Relaxed structures from a DFT study of Hf(OMe)4 adsorbed on amorphous Si2N2O with 1.7 NH2, 3.4 OH and 3.4 NH per nm²

They can include metastable forms and reference structures, such as a clean host or a free molecule. Learned potentials proposed many of the starting structures, and made any amorphous part.

A slab (C4H36HfN38O22Si35), relaxed in r2SCAN+rVV10 with the first 43 atoms held:
136
Lattice="10.922 0 0 0.0679 10.7905 0 0 0 36" pbc="T T F"
H 0.708 9.594 5
H 10.115 7.177 5.79
N 0.896 10.101 5.853
H 7.609 5.787 5.981
H 4.85 7.588 6.139
H 3.106 3.447 6.18
H 0.412 4.178 6.151
H 6.426 8.573 6.28
H 3.903 5.499 6.486
H 7.761 3.693 6.649
O 9.733 1.228 6.785
H 4.053 0.94 6.923
N 7.094 8.241 6.956
Si 10.594 10.637 6.956
N 2.712 3.195 7.079
Si 4.576 6.609 7.206
Si 7.427 6.565 7.23
Si 10.137 7.73 7.165
N 9.49 9.339 7.226
N 7.232 0.273 7.261
Si 1.631 9.395 7.302
H 3.095 9.39 7.338
N 7.762 3.068 7.436
Si 1.142 3.917 7.402
H 6.286 0.528 7.525
Si 8.35 1.5 7.583
N 0.922 7.84 7.628
Si 3.59 1.934 7.909
Si 7.85 9.495 7.861
N 6.018 6.035 8.082
N 8.939 6.819 8.06
N 0.775 10.541 8.269
N 3.588 7.161 8.469
O 0.424 2.97 8.571
N 1.164 5.246 8.554
Si 1.85 6.815 8.665
O 4.874 2.335 8.835
O 2.588 1.441 9.069
Si 8.107 3.356 9.133
N 8.503 1.684 9.304
N 9.365 4.446 9.44
Si 9.002 6.091 9.548
Si 0.161 4.258 9.594
Si 1.457 0.444 9.606
N 7.656 9.655 9.612
Si 6.167 5.471 9.734
N 6.687 3.831 9.952
Si 3.835 7.18 10.186
Si 7.765 0.536 10.255
Si 5.568 2.567 10.29
O 10.346 6.614 10.265
N 2.104 7.263 10.345
O 2.456 10.042 10.265
N 7.528 6.313 10.403
O 4.801 5.9 10.503
N 0.436 1.041 10.89
N 6.267 1.107 10.967
O 4.379 8.383 11.139
Si 1.815 8.79 11.06
N 0.143 9.111 11.086
O 4.6 3.369 11.298
N 0.424 4.011 11.317
Si 7.965 9.206 11.322
Si 10.436 7.631 11.532
N 8.802 10.728 11.532
Si 10.466 10.62 11.678
Si 0.845 2.417 11.872
N 8.846 7.917 11.976
Si 8.015 6.418 12.051
N 2.465 2.223 12.321
N 6.648 9.334 12.425
Si 5.939 0.181 12.46
Si 3.687 3.372 12.606
Si 10.743 5.051 12.705
N 0.385 6.711 12.664
N 2.303 8.694 12.721
Si 3.988 8.975 12.664
N 8.99 5.152 12.76
N 4.328 10.675 12.77
O 3.181 4.815 13.121
O 10.912 2.153 13.266
N 6.92 6.486 13.339
O 10.718 10.489 13.32
Si 3.258 1.124 13.418
O 6.62 1.024 13.691
Si 1.374 7.645 13.722
Si 6.45 8.123 13.743
O 6.741 3.752 13.827
N 4.373 2.423 13.885
N 4.764 8.168 13.934
Si 7.717 5.049 14.008
N 0.622 4.556 14.137
H 10.825 9.237 14.186
Si 0.345 0.906 14.251
H 4.285 7.342 14.273
Si 6.031 2.384 14.367
N 2.029 0.662 14.504
Si 2.241 5.009 14.478
H 0.268 3.755 14.632
O 0.314 8.49 14.713
N 2.285 6.68 14.773
O 7.147 8.604 15.123
H 8.082 8.83 15.248
H 2.276 10.717 15.189
H 3.37 3.4 15.441
N 8.208 5.099 15.614
H 2.594 7.1 15.641
O 10.517 0.973 15.668
O 2.847 4.168 15.73
H 9.916 0.219 15.893
N 6.334 2.265 16.041
H 8.918 5.733 15.957
H 8.127 4.26 16.169
H 6.35 1.346 16.455
O 9.406 9.561 16.49
O 2.076 9.077 16.638
H 5.935 2.939 16.677
Hf 0.183 8.512 16.946
O 10.76 6.612 17.033
H 4.09 9.19 17.042
H 10.595 4.565 17.133
H 7.471 9.986 17.062
C 3.131 9.5 17.472
C 8.482 10.027 17.473
H 1.26 5.204 17.565
C 0.185 5.391 17.637
H 3.135 10.594 17.563
H 8.65 0.27 17.753
H 8.514 9.408 18.374
H 3.048 9.077 18.48
H 10.817 5.389 18.693
O 0.192 8.992 18.8
C 0.279 9.622 20.039
H 1.164 10.265 20.089
H 10.318 10.244 20.219
H 0.346 8.88 20.842

A slab (C4H36HfN38O22Si35), relaxed in r2SCAN+rVV10 with the first 43 atoms held:
136
Lattice="10.922 0 0 0.0679 10.7905 0 0 0 36" pbc="T T F"
H 0.708 9.594 5
H 10.115 7.177 5.79
N 0.896 10.101 5.853
H 7.609 5.787 5.981
H 4.85 7.588 6.139
H 3.106 3.447 6.18
H 0.412 4.178 6.151
H 6.426 8.573 6.28
H 3.903 5.499 6.486
H 7.761 3.693 6.649
O 9.733 1.228 6.785
H 4.053 0.94 6.923
N 7.094 8.241 6.956
Si 10.594 10.637 6.956
N 2.712 3.195 7.079
Si 4.576 6.609 7.206
Si 7.427 6.565 7.23
Si 10.137 7.73 7.165
N 9.49 9.339 7.226
N 7.232 0.273 7.261
Si 1.631 9.395 7.302
H 3.095 9.39 7.338
N 7.762 3.068 7.436
Si 1.142 3.917 7.402
H 6.286 0.528 7.525
Si 8.35 1.5 7.583
N 0.922 7.84 7.628
Si 3.59 1.934 7.909
Si 7.85 9.495 7.861
N 6.018 6.035 8.082
N 8.939 6.819 8.06
N 0.775 10.541 8.269
N 3.588 7.161 8.469
O 0.424 2.97 8.571
N 1.164 5.246 8.554
Si 1.85 6.815 8.665
O 4.874 2.335 8.835
O 2.588 1.441 9.069
Si 8.107 3.356 9.133
N 8.503 1.684 9.304
N 9.365 4.446 9.44
Si 9.002 6.091 9.548
Si 0.161 4.258 9.594
Si 1.457 0.444 9.606
N 7.656 9.656 9.612
Si 6.167 5.471 9.734
N 6.687 3.831 9.953
Si 3.835 7.18 10.186
Si 7.765 0.536 10.255
Si 5.568 2.568 10.291
O 10.346 6.614 10.265
N 2.104 7.263 10.345
O 2.455 10.042 10.265
N 7.528 6.313 10.402
O 4.801 5.9 10.503
N 0.435 1.04 10.89
N 6.267 1.108 10.968
O 4.379 8.383 11.138
Si 1.815 8.79 11.06
N 0.143 9.111 11.086
O 4.598 3.369 11.297
N 0.424 4.011 11.317
Si 7.965 9.206 11.322
Si 10.436 7.631 11.532
N 8.802 10.727 11.533
Si 10.466 10.62 11.678
Si 0.844 2.416 11.873
Si 8.015 6.418 12.05
N 8.846 7.917 11.976
N 2.463 2.222 12.322
N 6.647 9.334 12.425
Si 5.939 0.181 12.461
Si 3.685 3.372 12.605
Si 10.743 5.05 12.705
N 0.385 6.711 12.664
N 2.302 8.694 12.72
Si 3.988 8.975 12.663
N 8.99 5.151 12.758
N 4.326 10.675 12.769
O 3.181 4.815 13.121
O 10.911 2.152 13.267
N 6.918 6.484 13.337
O 10.718 10.488 13.321
Si 3.257 1.124 13.417
O 6.617 1.022 13.695
Si 1.375 7.644 13.722
Si 6.449 8.121 13.742
O 6.739 3.75 13.819
N 4.372 2.423 13.884
N 4.763 8.168 13.934
Si 7.715 5.047 14.005
N 0.623 4.555 14.136
H 10.828 9.238 14.187
Si 0.343 0.906 14.252
H 4.28 7.346 14.277
Si 6.029 2.385 14.366
N 2.029 0.663 14.506
Si 2.241 5.009 14.478
H 0.267 3.756 14.634
O 0.318 8.491 14.713
N 2.287 6.681 14.774
O 7.146 8.598 15.122
H 8.08 8.83 15.246
H 2.28 10.726 15.197
H 3.368 3.401 15.444
N 8.204 5.092 15.611
O 10.516 0.973 15.669
O 2.847 4.17 15.732
H 2.575 7.096 15.651
H 9.913 0.22 15.894
N 6.332 2.277 16.041
H 8.92 5.721 15.953
H 8.121 4.251 16.162
H 6.339 1.362 16.465
O 9.393 9.56 16.478
H 5.937 2.96 16.669
O 2.046 9.045 16.692
Hf 0.149 8.481 16.945
O 10.719 6.578 16.987
H 7.472 10.087 17.005
H 10.552 4.534 17.127
H 4.047 9.114 17.165
H 1.218 5.179 17.546
C 3.084 9.473 17.543
C 8.462 10.013 17.46
C 0.143 5.369 17.615
H 3.12 10.569 17.582
H 8.694 0.203 17.844
H 8.4 9.315 18.3
H 2.949 9.103 18.566
H 10.775 5.387 18.671
O 0.107 8.909 18.811
C 0.112 9.451 20.093
H 0.793 10.308 20.152
H 10.031 9.792 20.372
H 0.434 8.704 20.825

A slab (C4H36HfN38O22Si35), relaxed in r2SCAN+rVV10 with the first 43 atoms held:
136
Lattice="10.922 0 0 0.0679 10.7905 0 0 0 36" pbc="T T F"
H 0.708 9.594 5
H 10.115 7.177 5.79
N 0.896 10.101 5.853
H 7.609 5.787 5.981
H 4.85 7.588 6.139
H 3.106 3.447 6.18
H 0.412 4.178 6.151
H 6.426 8.573 6.28
H 3.903 5.499 6.486
H 7.761 3.693 6.649
O 9.733 1.228 6.785
H 4.053 0.94 6.923
N 7.094 8.241 6.956
Si 10.594 10.637 6.956
N 2.712 3.195 7.079
Si 4.576 6.609 7.206
Si 7.427 6.565 7.23
Si 10.137 7.73 7.165
N 9.49 9.339 7.226
N 7.232 0.273 7.261
Si 1.631 9.395 7.302
H 3.095 9.39 7.338
N 7.762 3.068 7.436
Si 1.142 3.917 7.402
H 6.286 0.528 7.525
Si 8.35 1.5 7.583
N 0.922 7.84 7.628
Si 3.59 1.934 7.909
Si 7.85 9.495 7.861
N 6.018 6.035 8.082
N 8.939 6.819 8.06
N 0.775 10.541 8.269
N 3.588 7.161 8.469
O 0.424 2.97 8.571
N 1.164 5.246 8.554
Si 1.85 6.815 8.665
O 4.874 2.335 8.835
O 2.588 1.441 9.069
Si 8.107 3.356 9.133
N 8.503 1.684 9.304
N 9.365 4.446 9.44
Si 9.002 6.091 9.548
Si 0.161 4.258 9.594
Si 1.458 0.44 9.609
N 7.652 9.655 9.605
Si 6.167 5.47 9.733
N 6.689 3.831 9.951
Si 7.768 0.53 10.25
Si 3.835 7.166 10.181
Si 5.573 2.566 10.284
O 10.339 6.614 10.284
N 2.104 7.253 10.346
O 2.456 10.035 10.26
N 7.525 6.312 10.408
O 4.794 5.88 10.498
N 0.436 1.037 10.901
N 6.269 1.107 10.949
O 4.407 8.37 11.108
Si 1.821 8.782 11.063
N 0.151 9.114 11.091
O 4.606 3.357 11.299
N 0.429 4.02 11.321
Si 7.923 9.194 11.318
Si 10.43 7.644 11.547
N 8.787 10.714 11.539
Si 10.456 10.611 11.686
Si 0.834 2.421 11.876
N 8.836 7.928 11.972
Si 8.016 6.432 12.055
N 2.454 2.25 12.332
Si 5.922 0.159 12.415
N 6.593 9.309 12.402
Si 3.695 3.379 12.603
Si 4.037 8.99 12.619
Si 10.761 5.076 12.704
N 9.006 5.152 12.739
N 0.379 6.745 12.695
N 2.354 8.671 12.702
N 4.305 10.706 12.711
O 3.214 4.833 13.113
O 10.908 2.152 13.277
O 10.675 10.48 13.331
Si 3.246 1.13 13.397
N 6.955 6.467 13.377
O 6.622 0.981 13.667
O 6.751 3.703 13.746
Si 1.409 7.675 13.749
N 4.373 2.419 13.889
Si 6.465 8.058 13.921
Si 7.746 4.985 13.967
N 4.782 8.266 13.957
N 0.636 4.574 14.145
Si 0.321 0.882 14.248
H 7.995 9.789 14.171
Si 6.036 2.353 14.331
H 10.887 9.16 14.418
N 2.015 0.663 14.49
Si 2.268 5.017 14.459
H 4.196 7.611 14.469
H 0.329 3.712 14.564
O 7.722 9.013 14.682
N 2.364 6.687 14.787
O 0.54 8.512 14.858
H 2.279 10.707 15.147
H 3.342 3.372 15.427
H 5.307 5.797 15.481
N 8.243 4.909 15.571
O 10.537 0.958 15.69
O 2.852 4.161 15.717
O 6.457 7.494 15.745
H 2.136 6.91 15.75
H 9.679 0.531 15.882
N 6.371 2.216 16
H 8.927 5.525 15.98
H 8.074 4.062 16.094
H 6.716 1.324 16.333
C 5.55 6.529 16.256
H 4.625 7.014 16.579
H 5.816 2.689 16.695
H 10.944 6.189 16.774
Hf 7.888 8.615 16.799
O 8.423 10.549 16.86
H 6.004 6.006 17.098
O 9.408 7.51 17.098
C 10.644 6.975 17.476
H 0.49 7.753 17.464
H 8.511 1.558 17.857
C 8.649 0.489 18.045
H 9.689 0.333 18.347
O 6.866 8.579 18.416
H 10.579 6.544 18.48
H 7.991 0.185 18.866
H 4.945 8.168 19.024
C 5.913 8.481 19.429
H 5.78 9.447 19.925
H 6.226 7.748 20.179

A slab (C4H36HfN38O22Si35), relaxed in r2SCAN+rVV10 with the first 43 atoms held:
136
Lattice="10.922 0 0 0.0679 10.7905 0 0 0 36" pbc="T T F"
H 0.708 9.594 5
H 10.115 7.177 5.79
N 0.896 10.101 5.853
H 7.609 5.787 5.981
H 4.85 7.588 6.139
H 3.106 3.447 6.18
H 0.412 4.178 6.151
H 6.426 8.573 6.28
H 3.903 5.499 6.486
H 7.761 3.693 6.649
O 9.733 1.228 6.785
H 4.053 0.94 6.923
N 7.094 8.241 6.956
Si 10.594 10.637 6.956
N 2.712 3.195 7.079
Si 4.576 6.609 7.206
Si 7.427 6.565 7.23
Si 10.137 7.73 7.165
N 9.49 9.339 7.226
N 7.232 0.273 7.261
Si 1.631 9.395 7.302
H 3.095 9.39 7.338
N 7.762 3.068 7.436
Si 1.142 3.917 7.402
H 6.286 0.528 7.525
Si 8.35 1.5 7.583
N 0.922 7.84 7.628
Si 3.59 1.934 7.909
Si 7.85 9.495 7.861
N 6.018 6.035 8.082
N 8.939 6.819 8.06
N 0.775 10.541 8.269
N 3.588 7.161 8.469
O 0.424 2.97 8.571
N 1.164 5.246 8.554
Si 1.85 6.815 8.665
O 4.874 2.335 8.835
O 2.588 1.441 9.069
Si 8.107 3.356 9.133
N 8.503 1.684 9.304
N 9.365 4.446 9.44
Si 9.002 6.091 9.548
Si 0.161 4.258 9.594
Si 1.457 0.444 9.606
N 7.656 9.656 9.612
Si 6.167 5.471 9.734
N 6.687 3.831 9.952
Si 3.835 7.18 10.186
Si 7.765 0.536 10.255
Si 5.568 2.568 10.291
O 10.346 6.614 10.266
N 2.104 7.263 10.345
O 2.455 10.042 10.265
N 7.528 6.313 10.402
O 4.801 5.9 10.503
N 0.435 1.04 10.89
N 6.267 1.108 10.968
O 4.379 8.383 11.138
Si 1.814 8.79 11.06
N 0.143 9.111 11.086
O 4.598 3.369 11.297
N 0.423 4.011 11.317
Si 7.965 9.206 11.322
Si 10.436 7.631 11.532
N 8.802 10.728 11.533
Si 10.466 10.62 11.678
Si 0.844 2.416 11.873
Si 8.015 6.418 12.05
N 8.846 7.917 11.976
N 2.464 2.223 12.321
N 6.647 9.334 12.425
Si 5.939 0.181 12.46
Si 3.686 3.372 12.605
Si 10.743 5.05 12.705
N 0.385 6.711 12.665
N 2.302 8.694 12.72
Si 3.988 8.975 12.664
N 8.99 5.152 12.759
N 4.326 10.675 12.769
O 3.181 4.815 13.121
O 10.912 2.152 13.266
N 6.918 6.484 13.337
O 10.718 10.488 13.321
Si 3.258 1.124 13.417
O 6.618 1.022 13.694
Si 1.374 7.644 13.722
Si 6.449 8.121 13.743
O 6.74 3.75 13.82
N 4.372 2.423 13.885
N 4.763 8.168 13.934
Si 7.715 5.048 14.005
N 0.623 4.555 14.136
H 10.826 9.236 14.189
Si 0.344 0.906 14.252
H 4.28 7.346 14.278
Si 6.03 2.385 14.366
N 2.029 0.663 14.505
Si 2.241 5.009 14.478
H 0.268 3.755 14.632
O 0.317 8.49 14.715
N 2.287 6.681 14.774
O 7.147 8.599 15.123
H 8.08 8.829 15.247
H 2.28 10.725 15.196
H 3.369 3.4 15.443
N 8.203 5.094 15.612
O 10.517 0.973 15.669
O 2.847 4.169 15.731
H 2.576 7.096 15.65
H 9.915 0.219 15.893
N 6.334 2.275 16.04
H 8.917 5.725 15.955
H 8.121 4.253 16.163
H 6.343 1.36 16.463
O 9.396 9.559 16.479
H 5.939 2.957 16.67
O 2.054 9.044 16.683
Hf 0.156 8.487 16.947
O 10.725 6.585 17.001
H 7.472 10.068 17.012
H 10.565 4.538 17.115
H 4.059 9.127 17.135
C 3.096 9.466 17.532
C 8.467 10.019 17.459
H 1.225 5.184 17.555
C 0.149 5.369 17.617
H 3.12 10.561 17.595
H 8.686 0.223 17.817
H 8.424 9.34 18.316
H 2.978 9.071 18.548
H 10.772 5.374 18.671
O 0.123 8.933 18.809
C 0.145 9.501 20.079
H 0.963 10.225 20.169
H 10.126 10.023 20.284
H 0.282 8.729 20.843
